Relaxed structures from a DFT study of a Ga vacancy near the interface of Al2O3 on GaN(0001)

They can include metastable forms and reference structures, such as a clean host or a free molecule. Learned potentials proposed many of the starting structures, and made any amorphous part.

A periodic cell (Al52Ga74H4N75O79, charge -2, net moment 1 μB), relaxed in HSE06:
284
Lattice="11.4785 0 0 -0.4415 11.47 0 -0.3313 -0.3754 23.6772" pbc="T T T"
N 7.872 5.492 0.01
N 0.8 10.084 0.045
N 8.75 2.454 0.115
N 2.515 4.001 0.056
N 10.96 4.782 0.139
N 6.963 8.572 0.126
N 6.545 0.178 0.241
N 0.34 1.683 0.204
N 4.758 6.258 0.153
N 3.913 9.364 0.183
N 1.689 7.056 0.253
N 10.049 7.829 0.298
N 9.161 10.886 0.287
Ga 5.17 1.499 0.697
Ga 2.164 2.205 0.727
Ga 7.356 3.747 0.68
Ga 10.481 3.005 0.79
Ga 4.316 4.465 0.793
Ga 1.237 5.236 0.817
Ga 9.566 5.999 0.829
Ga 6.562 6.755 0.818
Ga 3.512 7.546 0.803
Ga 5.678 9.828 0.837
Ga 2.558 10.626 0.758
Ga 10.97 11.335 0.815
Ga 8.306 0.731 0.865
Ga 0.35 8.346 0.851
Ga 8.674 9.074 0.905
N 4.26 4.335 2.641
N 5.208 1.422 2.673
N 2.084 2.181 2.683
N 10.502 2.965 2.735
N 7.402 3.729 2.667
N 6.692 6.848 2.664
N 3.262 7.739 2.692
N 2.547 10.634 2.718
N 8.302 0.698 2.788
N 1.23 5.25 2.752
N 9.64 5.998 2.768
N 0.351 8.328 2.782
N 8.745 9.122 2.819
N 5.666 9.861 2.768
N 10.961 11.369 2.752
Ga 3.443 0.963 3.339
Ga 5.614 3.267 3.319
Ga 7.793 5.53 3.35
Ga 6.521 0.187 3.373
Ga 0.353 1.692 3.369
Ga 8.716 2.5 3.374
Ga 2.595 3.984 3.354
Ga 10.949 4.742 3.397
Ga 1.646 7.007 3.432
Ga 10.039 7.797 3.388
Ga 6.952 8.525 3.399
Ga 3.908 9.399 3.408
Ga 0.805 10.108 3.409
Ga 9.188 10.888 3.409
N 6.521 0.186 5.329
N 3.424 0.944 5.308
N 0.346 1.693 5.332
N 8.739 2.476 5.336
N 5.644 3.228 5.296
N 2.534 3.983 5.328
N 7.851 5.52 5.318
N 10.061 7.811 5.348
N 3.867 9.376 5.344
N 10.946 4.749 5.356
N 1.653 7.045 5.364
N 6.974 8.601 5.355
N 0.787 10.108 5.357
N 9.189 10.889 5.361
N 4.745 6.317 5.509
Ga 5.189 1.465 5.939
Ga 7.394 3.753 5.942
Ga 4.324 4.551 5.881
Ga 6.491 6.793 5.913
Ga 3.451 7.557 5.949
Ga -0.085 -0.081 5.996
Ga 8.288 0.688 5.96
Ga 2.109 2.215 5.969
Ga 10.506 2.966 5.978
Ga 1.235 5.256 5.992
Ga 9.6 6.023 5.957
Ga 0.34 8.321 5.99
Ga 8.738 9.092 5.969
Ga 5.644 9.867 5.962
Ga 2.548 10.64 5.977
N 8.293 0.675 7.922
N 5.175 1.45 7.9
N 2.091 2.201 7.943
N 10.517 2.953 7.949
N 7.412 3.743 7.907
N 4.304 4.489 7.887
N 9.612 6.023 7.921
N 6.566 6.826 7.915
N 3.399 7.603 7.939
N 8.767 9.099 7.931
N 5.631 9.886 7.918
N 2.529 10.641 7.933
N -0.074 -0.092 7.959
N 1.216 5.263 7.975
N 0.339 8.319 7.951
Ga 4.766 6.303 8.413
Ga 6.509 0.205 8.547
Ga 8.731 2.461 8.533
Ga 5.627 3.24 8.495
Ga 2.576 3.981 8.538
Ga 7.84 5.536 8.548
Ga 6.978 8.614 8.508
Ga 3.859 9.371 8.541
Ga 3.422 0.941 8.578
Ga 0.349 1.674 8.624
Ga 10.905 4.752 8.572
Ga 1.672 7.063 8.577
Ga 10.06 7.791 8.577
Ga 0.791 10.086 8.609
Ga 9.193 10.883 8.57
N 5.63 3.257 10.436
N 4.781 6.324 10.386
N 6.487 0.256 10.504
N 3.396 0.933 10.544
N 8.737 2.462 10.478
N 2.594 3.979 10.513
N 7.815 5.535 10.525
N 10.068 7.757 10.543
N 6.99 8.679 10.452
N 3.853 9.389 10.492
N 9.219 10.891 10.526
N 0.343 1.64 10.633
N 10.872 4.747 10.558
N 1.691 7.032 10.575
N 0.804 10.022 10.583
Ga 7.387 3.725 11.045
Ga 4.376 4.57 11.048
Ga 1.22 5.219 11.001
Ga 6.505 6.877 11.042
Ga 10.47 2.934 11.135
Ga 3.495 7.587 11.059
Ga 8.772 9.114 11.083
Ga 5.632 9.93 11.055
Ga 8.28 0.678 11.16
Ga 5.147 1.528 11.162
Ga 2.121 2.222 11.2
Ga 0.337 8.239 11.25
Ga 2.54 10.621 11.207
Ga 9.53 6.023 11.264
Ga -0.51 11.273 11.287
H 8.326 0.636 12.701
O 1.082 5.027 12.838
O 6.583 7.389 12.821
O 4.803 1.925 12.945
O 7.305 3.378 12.875
O 4.741 4.768 12.922
O 3.886 7.514 12.873
O 9.075 8.965 12.919
O 5.338 10.002 12.879
O 1.836 2.459 13.047
O 10.385 3.005 13.083
O 9.031 6.141 13.14
O -0.246 10.702 13.089
O 2.557 10.847 13.105
O 0.221 7.855 13.172
Al 8.138 7.675 13.647
Al 5.59 3.305 13.741
Al 0.502 3.585 13.783
Al 5.297 8.383 13.791
Al 8.712 2.91 13.88
Al 4.025 6.082 13.901
Al 0.826 6.375 13.937
Al 4.17 10.891 13.936
Al 10.568 9.204 14.062
Al 1.122 11.144 14.304
Al 2.827 2.403 14.537
O 8.633 1.335 14.741
O 2.425 6.204 14.749
O -0.3 5.239 14.831
O 6.968 8.62 14.844
Al 9.33 5.746 14.919
O 5.51 0.473 15.021
O 4.116 3.569 15.019
O 5.082 6.865 15.047
O 4.256 9.418 14.97
O 0.396 0.795 15.145
O 9.64 7.633 15.107
O 3.018 0.761 15.244
O 6.644 2.98 15.227
O 8.959 4.027 15.177
O 0.704 9.64 15.24
O 9.438 10.253 15.205
Al 10.128 0.509 15.347
O 1.341 3.149 15.355
Al 7.006 1.176 15.585
O 7.516 5.943 15.668
Al 7.963 9.637 15.928
Al 6.496 7.326 16.116
Al 7.455 4.221 16.296
Al 4.479 0.845 16.513
Al 2.418 6.487 16.5
O 7.248 11.09 16.538
Al 0.611 1.962 16.622
Al -0.169 5.062 16.633
Al 4.345 3.948 16.747
Al 4.065 9.154 16.658
O 10.308 1.446 16.815
O 2.577 8.216 16.827
O 0.747 6.486 16.895
Al 0.971 9.104 16.891
O 9.722 5.83 16.95
Al 9.613 7.614 17.025
O 7.964 8.279 17.073
O 6.146 1.43 17.204
O 3.816 2.363 17.331
O 5.321 8.05 17.343
O 5.924 4.508 17.388
O 3.232 5.217 17.403
O 10.764 8.904 17.436
O -0.023 3.544 17.496
O 3.973 10.747 17.454
O 8.512 3.818 17.767
Al 9.57 2.459 18.018
Al 7.152 0.358 18.066
O 1.455 1.351 18.081
O 1.547 9.848 18.472
O 8.502 1.179 18.74
Al 9.066 5.358 18.694
Al 3.371 2.342 19.05
O 9.697 7.224 18.988
Al 5.067 7.682 19.067
Al 10.27 9.301 19.126
Al 1.527 -0.02 19.198
Al 5.908 4.65 19.23
O 5.904 10.793 19.239
O 2.145 3.67 19.33
O 8.677 10.119 19.332
O -0.635 11.012 19.332
Al 0.315 3.47 19.377
O 10.725 4.971 19.404
Al 2.929 5.322 19.375
O 4.649 6.013 19.4
O 3.737 8.814 19.403
Al 4.083 10.65 19.357
O 10.564 2.197 19.494
O 1.677 6.644 19.456
O 3.385 0.597 19.574
Al 9.859 0.501 19.681
O 4.842 3.275 19.693
O 7.556 5.212 19.703
Al 1.936 8.448 19.655
Al -0.199 6.664 19.812
O 6.494 8.104 19.928
Al 7.114 9.691 19.864
O 0.112 8.491 20.076
O 1.584 -0.282 21.135
O 6.759 2.104 21.326
O 0.539 3.646 21.287
O 3.061 5.127 21.283
O 3.968 10.621 21.309
O 9.322 0.625 21.408
O 3.393 2.278 21.503
O 5.82 4.788 21.502
O 10.769 6.308 21.545
O 2.04 8.658 21.465
Al 5.271 2.946 21.599
O 8.984 3.855 21.575
O 7.251 9.765 21.622
Al 3.158 0.454 21.7
Al 7.619 5.136 21.68
O 8.026 6.933 21.713
O 4.824 7.645 21.718
O 10.031 9.261 21.735
Al 0.48 9.598 21.783
Al 8.36 2.139 21.915
Al 2.237 3.645 21.87
Al 10.616 4.515 21.949
Al 6.633 8.075 21.899
Al 4.486 5.894 21.99
Al 3.665 9.005 22.017
Al 9.629 7.523 22.157
Al 8.768 10.476 22.153
H 6.255 -0.226 22.9
H -0.014 1.289 22.863
H 1.343 6.699 22.913
N 5.27 2.865 23.614
N 3.099 0.516 23.656

A periodic cell (Al52Ga74H4N75O79, charge -3), relaxed in HSE06:
284
Lattice="11.4785 0 0 -0.4415 11.47 0 -0.3313 -0.3754 23.6772" pbc="T T T"
N 7.874 5.493 0.011
N 0.801 10.089 0.048
N 8.756 2.455 0.12
N 2.519 4.005 0.056
N 10.962 4.782 0.145
N 6.959 8.574 0.127
N 6.549 0.183 0.244
N 0.343 1.686 0.21
N 4.751 6.269 0.162
N 1.686 7.057 0.241
N 3.914 9.375 0.184
N 10.048 7.832 0.299
N 9.163 10.887 0.291
Ga 5.171 1.502 0.703
Ga 2.168 2.214 0.738
Ga 7.359 3.75 0.685
Ga 10.486 3.009 0.8
Ga 4.321 4.482 0.803
Ga 1.244 5.251 0.823
Ga 9.566 6.004 0.837
Ga 6.547 6.756 0.828
Ga 5.668 9.829 0.846
Ga 2.564 10.626 0.777
Ga 10.974 11.335 0.824
Ga 8.307 0.731 0.873
Ga 3.499 7.557 0.909
Ga 0.36 8.343 0.865
Ga 8.669 9.071 0.914
N 4.273 4.303 2.641
N 5.215 1.418 2.675
N 2.083 2.201 2.69
N 10.506 2.971 2.743
N 7.41 3.725 2.67
N 6.731 6.842 2.664
N 3.312 7.698 2.732
N 2.538 10.676 2.724
N 8.301 0.699 2.794
N 1.237 5.266 2.753
N 9.65 5.996 2.772
N 0.315 8.339 2.787
N 8.73 9.127 2.825
N 5.656 9.86 2.772
N 10.956 11.378 2.757
Ga 3.441 0.973 3.338
Ga 5.625 3.255 3.32
Ga 6.514 0.172 3.372
Ga 0.358 1.696 3.369
Ga 8.723 2.498 3.376
Ga 2.6 4.009 3.35
Ga 10.97 4.755 3.395
Ga 7.811 5.525 3.352
Ga 1.716 7.058 3.39
Ga 10.035 7.804 3.387
Ga 6.933 8.524 3.396
Ga 3.866 9.334 3.369
Ga 0.812 10.106 3.397
Ga 9.188 10.888 3.408
N 6.524 0.184 5.333
N 3.427 0.952 5.314
N 0.348 1.695 5.336
N 8.743 2.475 5.341
N 5.653 3.222 5.302
N 2.539 3.987 5.33
N 7.862 5.515 5.324
N 3.866 9.381 5.34
N 10.953 4.749 5.36
N 1.653 7.05 5.358
N 10.057 7.812 5.353
N 6.973 8.6 5.358
N 0.787 10.112 5.355
N 9.19 10.89 5.365
N 4.763 6.304 5.61
Ga 5.192 1.46 5.939
Ga 7.399 3.752 5.944
Ga 4.328 4.536 5.887
Ga 6.511 6.793 5.918
Ga 3.451 7.561 5.913
Ga 5.634 9.862 5.95
Ga -0.081 -0.082 5.989
Ga 8.289 0.687 5.958
Ga 2.112 2.219 5.966
Ga 10.512 2.969 5.975
Ga 1.243 5.27 5.979
Ga 9.609 6.024 5.955
Ga 0.346 8.32 5.975
Ga 8.737 9.093 5.964
Ga 2.553 10.639 5.964
N 8.294 0.675 7.925
N 5.178 1.447 7.904
N 2.09 2.201 7.946
N 7.415 3.742 7.913
N 4.304 4.473 7.899
N 9.617 6.022 7.924
N 6.584 6.829 7.928
N 3.395 7.608 7.934
N 0.338 8.321 7.949
N 8.769 9.101 7.933
N 5.633 9.885 7.918
N 2.529 10.644 7.931
N -0.073 -0.091 7.959
N 10.518 2.954 7.952
N 1.219 5.263 7.975
Ga 4.767 6.304 8.367
Ga 6.51 0.201 8.544
Ga 8.733 2.46 8.531
Ga 5.63 3.235 8.498
Ga 2.574 3.98 8.537
Ga 7.847 5.535 8.549
Ga 6.981 8.617 8.506
Ga 3.858 9.37 8.531
Ga 3.423 0.94 8.573
Ga 0.35 1.673 8.619
Ga 10.912 4.753 8.567
Ga 1.675 7.066 8.565
Ga 10.062 7.792 8.571
Ga 0.794 10.086 8.6
Ga 9.195 10.883 8.566
N 5.632 3.255 10.441
N 4.782 6.323 10.37
N 6.487 0.255 10.505
N 3.397 0.933 10.545
N 8.738 2.461 10.479
N 2.593 3.979 10.516
N 7.817 5.533 10.529
N 10.069 7.757 10.542
N 6.99 8.681 10.454
N 3.853 9.39 10.49
N 9.219 10.89 10.525
N 0.343 1.639 10.633
N 10.872 4.746 10.558
N 1.69 7.031 10.573
N 0.805 10.022 10.581
Ga 7.387 3.724 11.044
Ga 4.377 4.573 11.036
Ga 1.22 5.22 10.996
Ga 6.502 6.877 11.029
Ga 3.498 7.583 11.043
Ga 10.47 2.933 11.13
Ga 8.772 9.113 11.078
Ga 5.63 9.93 11.051
Ga 8.281 0.677 11.156
Ga 5.147 1.526 11.161
Ga 2.121 2.222 11.197
Ga 0.339 8.239 11.243
Ga 2.54 10.62 11.203
Ga 9.532 6.023 11.261
Ga -0.509 11.272 11.282
H 8.327 0.64 12.698
O 1.078 5.025 12.836
O 6.578 7.384 12.816
O 4.806 1.918 12.948
O 7.301 3.379 12.877
O 4.732 4.763 12.922
O 3.883 7.512 12.865
O 9.07 8.962 12.917
O 5.337 10.001 12.879
O 1.834 2.458 13.047
O 10.381 3.002 13.082
O 9.03 6.139 13.141
O -0.249 10.695 13.085
O 2.554 10.848 13.107
O 0.218 7.854 13.172
Al 8.132 7.671 13.641
Al 5.585 3.303 13.741
Al 0.498 3.583 13.78
Al 5.293 8.379 13.785
Al 8.707 2.908 13.877
Al 4.02 6.082 13.894
Al 0.821 6.372 13.934
Al 4.168 10.887 13.935
Al 10.562 9.199 14.058
Al 1.115 11.144 14.299
Al 2.819 2.402 14.539
O 8.622 1.332 14.736
O 2.42 6.203 14.746
O -0.304 5.235 14.829
O 6.964 8.616 14.839
Al 9.326 5.744 14.92
O 5.499 0.47 15.027
O 4.112 3.56 15.026
O 5.078 6.862 15.041
O 4.253 9.414 14.969
O 0.382 0.798 15.128
O 9.639 7.632 15.106
O 6.637 2.978 15.228
O 8.954 4.023 15.175
O 0.699 9.644 15.24
O 9.431 10.25 15.2
Al 10.117 0.506 15.339
O 3.006 0.764 15.252
O 1.333 3.148 15.353
Al 6.996 1.174 15.586
O 7.51 5.939 15.665
Al 7.959 9.632 15.926
Al 6.49 7.323 16.113
Al 7.45 4.218 16.297
Al 4.469 0.845 16.523
Al 2.413 6.485 16.498
O 7.243 11.086 16.535
Al 0.6 1.952 16.613
Al -0.175 5.054 16.632
Al 4.06 9.151 16.659
O 10.295 1.441 16.805
Al 4.342 3.943 16.755
O 2.568 8.216 16.819
O 9.717 5.827 16.94
O 0.743 6.476 16.894
Al 0.966 9.111 16.892
Al 9.611 7.611 17.027
O 7.959 8.273 17.068
O 6.144 1.427 17.206
O 5.317 8.047 17.339
O 3.816 2.363 17.354
O 5.923 4.505 17.391
O 3.229 5.216 17.397
O 10.758 8.906 17.435
O -0.034 3.533 17.49
O 3.969 10.744 17.452
O 8.512 3.816 17.764
Al 9.575 2.459 18.015
Al 7.154 0.355 18.066
O 1.429 1.324 18.055
O 1.542 9.847 18.471
O 8.504 1.18 18.736
Al 9.067 5.357 18.691
O 9.692 7.218 18.977
Al 3.404 2.351 19.089
Al 5.064 7.684 19.068
Al 10.267 9.301 19.13
Al 1.524 -0.018 19.194
Al 5.914 4.661 19.239
O 5.901 10.793 19.238
O 2.15 3.666 19.319
O 8.67 10.118 19.32
O -0.639 11.009 19.341
Al 0.318 3.47 19.377
O 10.732 4.973 19.383
Al 2.93 5.323 19.377
O 4.648 6.013 19.384
O 3.731 8.813 19.387
Al 4.078 10.648 19.36
O 10.567 2.196 19.493
O 1.678 6.643 19.453
O 3.381 0.596 19.56
Al 9.857 0.501 19.683
O 4.865 3.278 19.703
O 7.562 5.215 19.701
Al 1.932 8.448 19.656
Al -0.202 6.662 19.809
O 6.495 8.105 19.922
Al 7.112 9.692 19.867
O 0.108 8.482 20.066
O 1.583 -0.277 21.134
O 6.769 2.112 21.326
O 0.542 3.657 21.281
O 3.069 5.125 21.276
O 3.959 10.619 21.301
O 9.321 0.624 21.407
O 3.388 2.279 21.478
O 5.822 4.803 21.499
O 10.758 6.304 21.535
O 2.036 8.665 21.459
Al 5.285 2.958 21.614
O 8.99 3.857 21.573
O 7.253 9.765 21.62
Al 3.154 0.453 21.713
Al 7.622 5.141 21.694
O 8.025 6.939 21.71
O 4.82 7.649 21.705
O 10.032 9.263 21.727
Al 0.483 9.606 21.799
Al 8.366 2.143 21.925
Al 2.239 3.65 21.879
Al 6.628 8.077 21.908
Al 10.619 4.517 21.964
Al 4.479 5.902 22.014
Al 3.658 9.004 22.035
Al 9.629 7.524 22.163
Al 8.769 10.476 22.162
H 6.259 -0.225 22.904
H -0.01 1.291 22.87
H 1.353 6.704 22.903
N 5.272 2.869 23.611
N 3.099 0.524 23.657
